Relaxed structures: In0.125Al0.25Ga0.625Sb/AlAs0.125Sb0.875 on GaSb(001)

Each layer is strained to the substrate's lattice, and an alloy is one quasirandom cell.

A superlattice of the two layers (Al31As4Ga13In4Sb44), relaxed in r2SCAN:
96
Lattice="8.6394 0 0 0 8.6394 0 0 0 37.0014" pbc="T T T"
Al 4.343 0.128 0.71
Ga 4.312 4.206 0.687
In 8.61 0.019 0.823
Ga 0.008 4.293 0.755
Sb 2.273 0.117 2.342
Sb 2.175 4.209 2.251
Sb 6.465 4.296 2.288
Sb 6.362 0.014 2.434
Al 6.468 2.189 3.942
Ga 6.437 6.442 3.888
In 2.195 6.46 3.885
Al 2.172 2.184 3.957
Sb 4.324 2.18 5.514
Sb 8.635 2.167 5.491
Sb 8.551 6.476 5.487
Sb 4.404 6.465 5.556
Ga 8.623 4.326 7.035
Ga 8.62 8.636 7.035
Ga 4.336 0.008 7.052
Ga 4.331 4.315 7.053
Sb 6.48 0.007 8.603
Sb 2.165 4.329 8.551
Sb 6.47 4.314 8.574
Sb 2.156 8.624 8.576
Al 2.172 2.176 10.115
Ga 6.462 2.18 10.108
Ga 2.177 6.455 10.115
Ga 6.463 6.46 10.111
Sb 8.613 2.25 11.606
Sb 8.634 6.396 11.613
Sb 4.344 2.169 11.681
Sb 4.327 6.469 11.684
Al 4.349 0.002 13.233
In 8.614 0.007 13.234
Ga 4.352 4.319 13.24
Ga 8.596 4.318 13.232
Sb 2.15 4.247 14.706
Sb 2.246 0.079 14.808
Sb 6.479 4.334 14.858
Sb 6.4 8.621 14.908
Al 2.175 2.189 16.371
Al 6.467 2.153 16.425
In 2.152 6.451 16.396
Ga 6.473 6.482 16.454
Sb 0.025 2.139 17.94
Sb 4.297 2.16 17.965
Sb 4.377 6.486 18.052
Sb 8.571 6.5 18.076
Al 4.331 4.301 19.517
Al 8.629 4.272 19.522
Al 0.1 0.05 19.608
Al 4.225 0.024 19.572
As 2.184 0.035 21.033
Sb 6.463 0.049 21.044
Sb 2.172 4.303 21.044
Sb 6.468 4.271 21.074
Al 2.17 6.594 22.437
Al 2.258 2.066 22.537
Al 6.478 6.49 22.524
Al 6.367 2.147 22.663
Sb 0.023 2.143 24.034
As 4.285 2.14 24.042
Sb 0.025 6.499 24.02
Sb 4.3 6.494 24.03
Al 4.315 0.1 25.492
Al 4.301 4.214 25.472
Al 0.003 0.001 25.58
Al 0.017 4.319 25.556
Sb 2.18 0.012 27.078
Sb 6.46 0.015 27.074
Sb 2.181 4.304 27.082
Sb 6.461 4.303 27.079
Al 2.159 2.154 28.633
Al 2.174 6.482 28.61
Al 6.469 6.499 28.632
Al 6.486 2.14 28.655
Sb 0.02 2.135 30.198
Sb 4.306 2.125 30.18
Sb 0.021 6.502 30.193
Sb 4.304 6.515 30.175
Al 4.312 4.323 31.648
Al 0.012 4.307 31.715
Al 0.116 0.012 31.81
Al 4.219 8.637 31.786
Sb 6.47 0.006 33.24
Sb 2.2 4.305 33.23
Sb 6.444 4.303 33.206
As 2.186 0.02 33.257
Al 2.277 2.074 34.733
Al 6.462 6.46 34.739
Al 2.19 6.573 34.652
Al 6.351 2.166 34.785
Sb 8.636 2.218 36.145
As 4.315 2.141 36.224
Sb 0.028 6.415 36.194
Sb 4.303 6.493 36.275
